Relaxed structures from a DFT study of an O vacancy near the interface of amorphous Al2O3 on amorphous In3GaZn2O8

They can include metastable forms and reference structures, such as a clean host or a free molecule. Learned potentials proposed many of the starting structures, and made any amorphous part.

A periodic cell (Al52Ga10In30O157Zn20, charge +1, net moment 1 μB), relaxed in r2SCAN:
269
Lattice="11 0 0 0 11 0 0 0 26.1985" pbc="T T T"
O 7.521 9.484 0.237
O 0.306 10.066 0.206
In 8.208 3.533 0.403
In 2.541 3.766 0.644
O 5.512 7.17 0.596
Zn 6.905 0.248 0.785
Zn 3.564 0.351 0.764
O 9.205 5.196 0.998
Ga 5.713 5.287 1.037
O 5.953 3.207 1.136
In 3.447 7.473 1.107
In 9.38 9.115 1.066
O 1.298 7.74 1.154
O 3.836 5.237 1.416
In 0.077 6.031 1.421
Zn 0.039 2.442 1.619
O 9.173 2.25 1.689
O 3.259 9.684 1.731
O 3.276 2.05 1.901
Zn 1.323 9.714 1.96
O 1.028 3.997 2.274
O 5.834 0.129 2.412
O 9.462 7.504 2.398
O 0.859 0.804 2.54
O 8.863 10.527 2.561
O 6.513 5.653 2.739
Zn 8.448 5.757 2.706
In 5.314 2.136 2.776
O 3.936 7.289 3.174
Zn 4.118 5.212 3.412
Ga 10.332 0.111 3.495
Ga 2.322 1.556 3.461
Zn 8.879 2.769 3.509
O 0.585 6.534 3.622
In 4.283 9.481 3.561
O 0.261 9.465 3.657
O 7.164 2.01 3.888
O 9.449 4.542 4.005
Ga 10.219 7.76 4.107
In 7.274 10.732 4.096
O 4.69 3.538 4.2
O 6.161 8.956 4.186
O 3.524 0.382 4.273
In 0.651 4.463 4.331
Zn 2.319 7.15 4.314
O 10.062 1.542 4.57
In 6.404 6.923 4.553
O 2.662 5.311 4.83
O 1.778 2.589 4.894
O 8.547 7.168 4.986
O 2.954 8.745 5.253
Zn 1.184 9.524 5.423
In 6.33 2.921 5.576
O 6.851 5.032 5.65
O 8.848 10.219 5.558
O 6.333 0.532 5.904
O 10.857 8.128 5.911
Zn 4.305 0.52 6.027
In 8.963 5.049 6.042
In 3.178 3.877 6.151
O 0.105 4.888 6.33
O 5.23 7.02 6.319
In 9.202 1.098 6.44
Zn 1.222 1.58 6.529
O 4.56 2.381 6.614
O 8.148 2.986 6.705
In 8.879 8.449 6.777
O 1.221 10.662 6.944
Zn 0.393 6.612 7.099
In 3.884 8.304 7.144
Zn 5.911 5.521 7.307
O 10.65 2.03 7.491
O 9.343 6.508 7.64
O 2.168 2.842 7.747
O 4.364 10.361 7.657
In 6.484 10.852 7.886
O 4.193 4.724 8.003
O 1.776 7.793 7.953
O 7.216 8.875 7.965
Ga 0.95 9.502 8.324
O 8.388 0.633 8.37
In 4.044 2.536 8.682
In 7.803 2.825 8.794
O 6.886 4.839 8.889
O 5.975 1.685 8.954
In 0.433 3.073 9.049
O 10.217 9.241 8.988
Zn 8.658 5.705 9.241
O 4.412 8.081 9.233
O 9.514 3.958 9.679
In 6.61 8.178 9.8
In 4.678 5.297 9.942
Zn 2.267 7.57 9.907
O 1.905 9.683 9.941
In 4.054 10.143 9.91
O 3.318 1.112 10.049
In 9.316 0.087 10.153
O 10.882 1.411 10.379
O 1.824 3.79 10.439
O 8.535 7.256 10.503
Ga 10.188 8.139 10.57
O 6.163 10.11 10.572
Zn 1.528 0.507 10.654
O 4.633 3.348 10.7
O 0.527 6.918 10.726
Zn 6.004 1.817 10.938
O 7.996 1.774 10.858
O 5.971 6.514 10.986
O 3.21 6.368 11.123
Ga 3.042 2.784 11.57
In 9.264 3.132 11.664
O 9.913 9.64 11.688
In 1.444 5.317 11.87
Zn 7.651 6.373 12.069
O 4.001 9.466 12.099
O 2.174 1.312 12.347
In 4.664 7.414 12.367
O 10.966 3.475 12.636
Zn 5.736 10.398 12.584
O 5.355 1.308 12.659
O 8.179 4.681 12.697
O 2.877 4.081 12.918
O 6.751 7.887 12.964
O 10.125 0.876 13.436
Ga 10.498 9.982 13.458
Ga 0.871 1.591 13.559
In 2.604 9.426 13.624
O 0.658 8.49 13.712
O 0.611 5.7 13.833
O 3.477 7.453 14.001
Ga 5.917 2.116 14.165
O 5.766 3.97 14.19
Al 7.606 4.234 14.317
Al 10.933 4.155 14.254
Zn 3.925 4.575 14.338
O 7.762 2.414 14.404
O 1.265 10.883 14.473
O 6.239 10.405 14.562
Al 0.676 7.114 14.82
In 7.216 8.588 14.771
O 0.905 2.839 14.88
O 9.269 9.773 14.871
O 9.442 4.391 15.195
In 9.11 1.084 15.316
O 7.335 5.719 15.397
O 10.119 7.213 15.745
O 3.061 9.349 15.697
O 5.219 1.597 15.856
O 4.052 5.741 15.932
Al 3.628 7.592 15.855
O 5.616 7.663 15.989
Al 8.978 5.901 16.083
O 1.867 6.806 16.064
Al 6.031 0.045 16.209
Al 1.796 10.475 16.217
O 2.974 3.51 16.342
Al 5.778 5.841 16.413
Al 9.752 8.885 16.36
Al 1.238 2.611 16.635
O 7.711 0.377 16.748
Al 2.337 5.171 16.692
O 8.074 8.424 16.741
O 2.063 1.075 16.832
O 10.365 1.992 16.786
O 0.273 9.668 16.898
Al 4.51 2.85 16.957
O 0.587 4.319 17.035
O 5.728 4.149 17.205
Al 9.75 3.556 17.401
O 5.448 9.836 17.364
Al 6.479 8.248 17.544
O 8.866 5.143 17.651
O 8.005 2.853 17.812
O 3.785 7.735 17.843
O 6.578 6.379 18.001
Al 7.217 4.412 18.163
O 2.554 10.216 18.204
Al 7.842 1.192 18.334
O 4.185 1.98 18.432
O 2.488 5.314 18.439
Al 4.053 9.385 18.35
Al 2.514 1.081 18.698
O 1.4 2.559 18.701
Al 0.807 9.608 18.663
Al 2.667 6.958 18.971
Al 1.055 4.374 19.089
O 1.275 7.986 19.147
O 6.417 0.582 19.172
O 10.18 3.479 19.189
O 10.104 9.091 19.235
O 9.273 0.853 19.328
O 6.753 8.538 19.274
O 10.989 5.76 19.444
O 0.757 0.21 19.511
Al 10.836 1.826 19.488
Al 7.157 6.806 19.727
O 7.449 4.726 19.901
Al 9.383 5.041 19.944
Al 10.61 7.441 19.913
Al 5.026 1.537 19.977
O 8.869 6.818 20.04
O 4.473 9.359 20.136
Al 6.314 9.996 20.319
Al 9.413 10.338 20.252
O 3.292 0.879 20.391
O 3.383 6.783 20.559
O 1.794 4.299 20.874
O 5.872 6.392 20.887
O 5.858 2.832 20.963
O 7.915 10.215 21.075
O 0.405 1.908 21.219
Al 6.072 4.633 21.338
Al 4.773 7.766 21.325
Al 0.906 0.198 21.444
O 5.502 0.369 21.388
O 2.012 9.819 21.513
Al 3.729 10.476 21.486
O 9.788 4.646 21.624
Al 2.884 5.491 21.642
O 0.089 7.447 21.622
O 10.363 10.408 21.711
O 6.112 8.799 21.97
Al 1.307 3.096 22.077
O 4.302 4.571 22.2
Al 6.458 1.676 22.311
Al 1.639 8.165 22.39
Al 0.046 5.768 22.525
O 3.559 8.3 22.582
O 8.119 2.296 22.683
Al 7.497 9.584 22.673
O 7.126 4.857 22.828
O 1.825 6.307 22.79
O 2.7 2.416 22.992
Al 8.763 4.102 22.969
O 0.582 4.051 23.321
O 3.912 10.916 23.29
O 0.955 0.427 23.398
Al 10.4 10.018 23.42
Al 4.079 3.398 23.51
O 8.928 8.914 23.471
O 6.957 0.093 23.556
O 5.526 2.39 23.679
O 9.752 5.892 23.764
Al 2.582 0.863 23.87
O 0.691 8.82 23.854
O 4.942 6.452 24.028
Al 6.486 5.775 24.224
Al 4.078 7.915 24.212
Al 8.512 1.538 24.267
Al 5.343 10.81 24.346
Al 9.184 7.388 24.419
O 9.784 0.333 24.564
O 9.292 3.36 24.593
O 7.484 7.13 24.83
O 5.32 9.106 24.813
Al 0.023 3.853 24.963
O 3.952 3.397 25.29
O 2.753 8.041 25.342
Al 0.472 0.608 25.377
O 2.288 0.608 25.544
O 7.407 1.796 25.644
Al 5.633 2.595 25.583
O 6.533 4.618 25.561
Al 0.962 8.409 25.62
O 5.13 0.774 25.824
O 10.211 7.769 25.791
Al 6.489 8.227 25.823
O 0.412 2.335 25.852
O 0.974 4.96 25.959

A periodic cell (Al52Ga10In30O157Zn20, charge +2), relaxed in r2SCAN:
269
Lattice="11 0 0 0 11 0 0 0 26.1985" pbc="T T T"
O 0.313 10.063 0.217
O 7.526 9.477 0.25
In 8.23 3.522 0.395
In 2.549 3.765 0.641
O 5.531 7.165 0.615
Zn 6.898 0.236 0.786
Zn 3.569 0.346 0.763
O 9.213 5.187 1.014
Ga 5.726 5.28 1.041
O 5.965 3.207 1.146
In 3.465 7.467 1.109
In 9.389 9.116 1.064
O 1.315 7.737 1.166
O 3.847 5.232 1.424
In 0.08 6.038 1.412
Zn 0.053 2.451 1.614
O 9.189 2.243 1.696
O 3.269 9.682 1.74
O 3.29 2.046 1.909
Zn 1.333 9.708 1.959
O 1.042 3.999 2.283
O 5.838 0.12 2.43
O 9.466 7.505 2.403
O 0.87 0.808 2.539
O 8.867 10.52 2.574
Zn 8.45 5.757 2.708
In 5.325 2.133 2.776
O 6.516 5.646 2.758
O 3.957 7.286 3.184
Zn 4.118 5.2 3.41
Ga 10.343 0.121 3.478
Ga 2.33 1.556 3.46
Zn 8.888 2.768 3.506
O 0.589 6.538 3.635
In 4.295 9.485 3.559
O 0.265 9.47 3.66
O 7.174 2.006 3.893
O 9.454 4.538 4.013
Ga 10.222 7.766 4.106
In 7.282 10.729 4.1
O 4.691 3.528 4.211
O 6.159 8.96 4.223
O 3.515 0.373 4.288
In 0.654 4.467 4.332
Zn 2.328 7.147 4.3
O 10.066 1.534 4.577
In 6.396 6.92 4.551
O 2.668 5.311 4.838
O 1.779 2.587 4.894
O 8.545 7.165 4.99
O 2.958 8.736 5.256
Zn 1.192 9.523 5.413
In 6.339 2.917 5.575
O 8.835 10.215 5.579
O 6.852 5.027 5.657
O 6.342 0.539 5.913
O 10.853 8.137 5.916
Zn 4.314 0.52 6.027
In 8.962 5.057 6.037
In 3.186 3.86 6.137
O 0.104 4.883 6.339
O 5.243 7.018 6.335
In 9.199 1.097 6.437
Zn 1.219 1.574 6.519
O 4.572 2.38 6.625
O 8.155 2.986 6.71
In 8.871 8.445 6.772
O 1.246 10.658 6.938
Zn 0.395 6.614 7.083
In 3.885 8.301 7.134
Zn 5.906 5.506 7.31
O 10.655 1.993 7.51
O 9.342 6.513 7.641
O 2.171 2.835 7.736
O 4.374 10.354 7.656
In 6.484 10.849 7.889
O 4.188 4.724 8.008
O 1.773 7.794 7.95
O 7.218 8.873 7.975
Ga 0.951 9.504 8.311
O 8.384 0.628 8.369
In 4.043 2.533 8.683
In 7.801 2.824 8.791
O 6.885 4.834 8.89
O 5.98 1.685 8.959
In 0.442 3.075 9.037
O 10.214 9.254 8.974
Zn 8.654 5.695 9.23
O 4.406 8.075 9.221
O 9.514 3.951 9.654
In 6.585 8.165 9.788
In 4.629 5.296 9.947
Zn 2.232 7.578 9.906
O 1.895 9.683 9.934
In 4.048 10.129 9.906
O 3.329 1.092 10.029
In 9.338 0.104 10.129
O 10.897 1.417 10.38
O 1.847 3.806 10.408
O 8.502 7.255 10.482
Ga 10.155 8.136 10.537
Zn 1.544 0.52 10.645
O 6.154 10.097 10.552
O 4.631 3.344 10.694
O 0.49 6.922 10.709
Zn 6.008 1.808 10.936
O 8.011 1.77 10.851
O 5.935 6.514 10.973
O 3.176 6.382 11.115
Ga 3.039 2.814 11.575
In 9.263 3.147 11.653
O 9.855 9.634 11.656
In 1.411 5.315 11.862
Zn 7.617 6.377 12.057
O 3.999 9.459 12.091
O 2.188 1.332 12.331
In 4.642 7.402 12.369
O 10.96 3.614 12.56
O 8.115 4.671 12.638
Zn 5.739 10.38 12.584
O 5.378 1.291 12.651
O 2.89 4.112 12.904
O 6.733 7.902 12.945
O 10.2 0.852 13.441
Ga 10.452 9.953 13.418
Ga 0.96 1.516 13.63
O 0.663 8.528 13.702
In 2.637 9.435 13.654
O 0.663 5.728 13.847
O 3.477 7.462 14.008
Ga 5.934 2.105 14.161
O 5.767 3.954 14.191
Al 10.951 4.182 14.217
Al 7.61 4.239 14.288
O 7.786 2.409 14.362
Zn 3.915 4.537 14.37
O 1.38 10.899 14.523
O 6.242 10.394 14.556
O 0.908 2.854 14.843
Al 0.694 7.144 14.826
In 7.202 8.567 14.775
O 9.259 9.771 14.85
O 9.435 4.425 15.097
In 9.12 1.09 15.305
O 7.335 5.737 15.362
O 10.122 7.227 15.724
O 3.102 9.342 15.72
O 5.23 1.591 15.848
O 4.059 5.745 15.934
Al 3.643 7.589 15.875
Al 8.989 5.896 16.041
O 5.622 7.662 15.992
O 1.876 6.828 16.078
Al 6.042 0.039 16.207
O 2.986 3.519 16.315
Al 1.85 10.473 16.268
Al 5.789 5.839 16.408
Al 9.757 8.894 16.352
Al 1.238 2.624 16.616
O 7.724 0.382 16.738
Al 2.333 5.18 16.692
O 8.077 8.437 16.733
O 2.073 1.098 16.845
O 10.373 2.009 16.758
Al 4.521 2.852 16.949
O 0.283 9.673 16.893
O 0.59 4.323 17.014
O 5.747 4.147 17.189
Al 9.761 3.549 17.429
O 5.462 9.835 17.368
O 8.874 5.131 17.602
Al 6.491 8.247 17.551
O 8.019 2.848 17.821
O 3.805 7.731 17.856
O 6.596 6.376 17.994
Al 7.233 4.414 18.155
O 2.562 10.219 18.186
Al 7.854 1.185 18.334
O 4.196 1.994 18.43
O 2.493 5.314 18.438
Al 4.065 9.386 18.354
Al 2.522 1.099 18.703
O 1.402 2.571 18.71
Al 0.808 9.607 18.666
Al 2.679 6.956 18.978
Al 1.073 4.375 19.112
O 1.287 7.988 19.149
O 6.428 0.579 19.172
O 10.185 3.478 19.204
O 10.113 9.089 19.239
O 9.29 0.848 19.325
O 6.766 8.534 19.279
O 10.997 5.754 19.45
O 0.776 0.211 19.515
Al 10.849 1.825 19.506
Al 7.171 6.8 19.728
O 7.468 4.729 19.895
Al 10.623 7.439 19.919
Al 5.04 1.541 19.973
Al 9.395 5.04 19.971
O 8.883 6.815 20.046
O 4.483 9.362 20.139
Al 6.326 9.994 20.324
Al 9.422 10.335 20.257
O 3.31 0.88 20.385
O 3.394 6.779 20.564
O 1.81 4.299 20.884
O 5.885 6.39 20.89
O 5.87 2.836 20.962
O 7.926 10.216 21.081
O 0.419 1.904 21.231
Al 6.081 4.634 21.343
Al 4.784 7.765 21.326
O 5.516 0.372 21.392
Al 0.917 0.192 21.453
O 2.029 9.821 21.523
Al 3.744 10.482 21.488
O 9.801 4.641 21.643
O 0.106 7.441 21.627
Al 2.899 5.492 21.656
O 10.375 10.402 21.714
O 6.121 8.8 21.975
Al 1.325 3.091 22.086
O 4.316 4.571 22.212
Al 6.465 1.681 22.308
Al 1.655 8.162 22.397
Al 0.063 5.764 22.541
O 3.572 8.291 22.588
O 8.128 2.287 22.687
Al 7.511 9.578 22.677
O 7.139 4.851 22.833
O 1.84 6.305 22.804
O 2.716 2.407 22.998
Al 8.77 4.081 22.976
O 0.603 4.048 23.329
O 3.927 10.912 23.296
O 0.962 0.422 23.408
Al 10.412 10.01 23.424
Al 4.091 3.393 23.517
O 8.941 8.906 23.479
O 6.98 0.089 23.57
O 5.539 2.385 23.686
O 9.779 5.886 23.786
Al 2.593 0.854 23.875
O 0.704 8.815 23.863
O 4.957 6.446 24.053
Al 6.502 5.768 24.231
Al 4.091 7.91 24.217
Al 8.5 1.502 24.265
Al 9.201 7.381 24.428
Al 5.357 10.805 24.351
O 9.791 0.321 24.572
O 9.302 3.352 24.599
O 7.502 7.121 24.842
O 5.333 9.101 24.821
Al 0.03 3.854 24.963
O 3.965 3.392 25.298
Al 0.479 0.606 25.377
O 2.768 8.04 25.352
O 2.296 0.6 25.55
Al 5.646 2.593 25.589
O 6.548 4.609 25.569
Al 0.977 8.406 25.626
O 7.415 1.787 25.655
O 5.141 0.768 25.834
O 10.226 7.76 25.807
Al 6.501 8.218 25.827
O 0.428 2.336 25.855
O 0.981 4.957 25.968

A periodic cell (Al52Ga10In30O157Zn20, charge +2), relaxed in r2SCAN:
269
Lattice="11 0 0 0 11 0 0 0 26.1985" pbc="T T T"
O 0.295 10.046 0.214
O 7.519 9.466 0.253
In 8.213 3.504 0.435
O 5.523 7.158 0.637
In 2.55 3.747 0.691
Zn 6.911 0.226 0.813
Zn 3.562 0.333 0.782
O 9.198 5.169 1.048
Ga 5.73 5.278 1.071
In 3.441 7.448 1.102
In 9.371 9.078 1.094
O 5.975 3.188 1.178
O 1.288 7.711 1.155
O 3.855 5.215 1.44
In 0.076 6 1.458
Zn 0.056 2.396 1.647
O 9.187 2.219 1.712
O 3.274 9.662 1.743
O 3.31 2.022 1.939
Zn 1.337 9.687 1.945
O 1.038 3.954 2.304
O 9.465 7.471 2.434
O 5.859 0.092 2.454
O 0.889 0.755 2.554
O 8.874 10.502 2.575
In 5.346 2.106 2.822
O 6.51 5.628 2.809
Zn 8.452 5.725 2.761
O 3.931 7.272 3.161
Zn 4.182 5.207 3.428
Ga 10.35 0.058 3.509
Ga 2.352 1.494 3.48
Zn 8.915 2.739 3.53
O 0.278 9.411 3.639
In 4.322 9.437 3.561
O 0.593 6.488 3.652
O 7.204 1.964 3.921
O 9.486 4.506 4.053
Ga 10.231 7.727 4.138
In 7.302 10.67 4.134
O 4.758 3.531 4.249
O 6.183 8.894 4.227
O 3.569 0.341 4.304
Zn 2.338 7.102 4.304
In 0.696 4.418 4.366
O 10.13 1.517 4.563
In 6.452 6.874 4.66
O 2.699 5.273 4.828
O 1.836 2.552 4.905
O 8.588 7.114 5.036
O 3.011 8.672 5.264
Zn 1.248 9.458 5.35
O 8.933 10.148 5.52
In 6.435 2.883 5.619
O 6.917 4.985 5.787
O 10.905 8.092 5.93
Zn 4.386 0.489 6.05
O 6.401 0.453 5.955
In 3.292 3.819 6.1
In 9.036 5.008 6.095
In 9.306 1.027 6.414
O 0.19 4.801 6.403
O 5.282 6.932 6.408
Zn 1.318 1.553 6.546
O 4.679 2.356 6.646
O 8.291 2.93 6.694
In 8.921 8.405 6.836
O 1.301 10.634 6.827
Zn 0.433 6.573 7.12
In 3.928 8.252 7.152
Zn 6.038 5.486 7.484
O 10.756 1.83 7.612
O 4.373 10.309 7.647
O 2.304 2.804 7.739
O 9.428 6.447 7.67
In 6.534 10.716 7.945
O 4.248 4.743 7.96
O 1.796 7.788 7.976
O 7.215 8.714 7.973
Ga 0.974 9.509 8.195
O 8.459 0.517 8.275
In 4.254 2.615 8.713
In 7.988 2.719 8.777
O 10.248 9.243 8.874
O 6.123 1.686 8.961
In 0.572 3.159 8.958
O 7.079 4.697 9.025
O 4.389 7.997 9.241
Zn 8.845 5.66 9.354
O 9.671 3.886 9.65
In 3.964 5.548 9.822
O 1.881 9.824 9.835
In 4.044 10.133 9.85
In 9.613 0.107 9.948
In 6.603 8.062 9.903
Zn 1.974 7.812 10.014
O 3.496 1.208 10.069
O 6.154 10.165 10.191
O 2.042 4.044 10.27
O 0.053 1.528 10.4
O 8.451 7.253 10.399
Ga 10.018 8.146 10.508
Zn 1.706 0.651 10.633
O 4.732 3.646 10.646
O 0.328 6.899 10.612
O 8.227 1.565 10.746
Zn 6.303 1.156 10.842
O 5.682 6.326 10.882
Zn 6.532 4.567 11.05
O 2.925 6.674 11.227
Ga 3.192 2.941 11.526
O 9.955 9.694 11.566
In 9.436 2.921 11.653
In 1.31 5.391 11.825
O 3.955 9.553 11.994
O 2.307 1.477 12.325
O 7.916 4.265 12.312
In 4.625 7.45 12.301
O 0.056 3.732 12.481
O 5.61 1.142 12.611
O 6.505 8.378 12.66
O 2.901 4.238 12.814
Zn 5.759 10.223 12.806
O 10.205 0.979 13.295
Ga 10.501 10.04 13.334
Ga 0.992 1.574 13.546
O 0.714 8.599 13.607
In 2.676 9.534 13.619
O 0.778 5.805 13.846
O 5.723 3.905 13.976
O 3.548 7.605 14.001
Ga 5.985 2.098 14.117
Al 7.607 4.367 14.094
Al 0.019 4.257 14.161
Zn 3.982 4.665 14.222
O 7.777 2.499 14.496
O 1.338 10.962 14.462
In 7.096 8.181 14.636
O 9.394 4.646 14.738
O 6.34 10.225 14.673
O 0.842 2.846 14.792
Al 0.774 7.264 14.765
O 9.383 9.896 14.803
O 7.052 5.898 14.97
In 9.077 1.057 15.23
O 3.087 9.473 15.708
O 5.19 1.565 15.795
O 4.003 5.773 15.825
O 10.248 7.255 15.768
Al 3.642 7.699 15.855
O 5.537 7.701 16.028
O 1.922 7.001 16.058
Al 6.052 0.007 16.19
Al 9.871 5.565 16.192
Al 1.773 10.544 16.236
Al 5.761 5.868 16.257
Al 9.722 8.914 16.264
O 2.858 3.555 16.361
O 0.479 4.684 16.485
Al 1.109 2.747 16.567
Al 2.314 5.289 16.558
O 8.035 8.504 16.609
O 10.237 2.147 16.723
O 7.709 0.406 16.765
O 1.88 1.169 16.874
Al 4.438 2.851 16.877
O 0.236 9.722 16.89
O 5.657 4.182 17.051
O 8.778 4.918 17.403
O 5.442 9.861 17.387
Al 6.502 8.293 17.496
Al 9.295 3.246 17.66
O 6.594 6.355 17.922
O 3.773 7.783 17.857
O 7.646 2.77 18.019
Al 7.065 4.492 18.104
O 2.524 10.274 18.187
O 2.406 5.367 18.347
Al 4.035 9.437 18.339
Al 7.706 1.075 18.394
O 4.116 2.03 18.408
Al 0.766 9.635 18.645
Al 2.426 1.147 18.677
O 1.24 2.739 18.655
Al 2.652 6.996 18.938
O 1.23 7.982 19.106
O 6.294 0.501 19.212
O 9.218 0.821 19.314
O 9.906 3.39 19.295
Al 1.204 4.444 19.274
O 6.74 8.524 19.254
O 10.1 9.097 19.275
O 10.945 5.666 19.409
O 0.742 0.284 19.493
Al 10.763 1.85 19.558
Al 7.133 6.791 19.681
O 7.398 4.78 19.86
Al 10.599 7.416 19.884
Al 4.965 1.561 19.973
Al 9.328 5.003 20.008
O 8.867 6.789 19.972
O 4.431 9.374 20.143
Al 6.264 9.97 20.338
Al 9.375 10.322 20.27
O 3.232 0.931 20.387
O 3.334 6.772 20.544
O 5.836 6.408 20.865
O 5.827 2.849 20.962
O 1.853 4.312 20.953
O 7.874 10.218 21.084
O 0.416 1.946 21.241
Al 6.047 4.653 21.344
Al 4.735 7.785 21.292
O 5.441 0.395 21.419
Al 0.899 0.218 21.461
O 1.996 9.829 21.507
Al 3.705 10.523 21.485
O 0.093 7.406 21.592
O 9.774 4.653 21.67
Al 2.906 5.546 21.732
O 10.344 10.444 21.715
O 6.074 8.807 21.962
Al 1.322 3.095 22.148
Al 6.424 1.69 22.318
O 4.305 4.591 22.251
Al 1.618 8.172 22.393
Al 0.027 5.775 22.576
O 3.532 8.256 22.581
O 8.092 2.302 22.701
Al 7.462 9.582 22.682
O 7.106 4.871 22.836
O 1.798 6.32 22.848
O 2.712 2.422 23.04
Al 8.737 4.104 23.01
O 3.885 10.894 23.312
O 0.955 0.443 23.399
O 0.574 4.061 23.36
Al 10.37 10.016 23.42
O 8.904 8.908 23.46
O 6.939 0.088 23.569
Al 4.086 3.41 23.561
O 5.523 2.393 23.709
O 9.725 5.897 23.792
O 0.661 8.82 23.848
Al 2.577 0.86 23.903
O 4.909 6.43 24.094
Al 4.059 7.909 24.219
Al 8.487 1.52 24.276
Al 6.463 5.765 24.254
Al 9.154 7.395 24.434
Al 5.327 10.8 24.362
O 9.772 0.325 24.565
O 9.281 3.354 24.616
O 7.459 7.128 24.839
O 5.309 9.092 24.82
Al 0.014 3.833 25.002
O 3.956 3.383 25.337
O 2.735 8.05 25.348
Al 0.456 0.589 25.393
O 2.274 0.594 25.572
Al 5.636 2.579 25.621
O 6.536 4.604 25.59
Al 0.942 8.397 25.624
O 7.404 1.776 25.67
O 5.126 0.759 25.846
O 10.189 7.765 25.799
Al 6.473 8.219 25.844
O 0.394 2.311 25.873
O 0.971 4.933 25.999
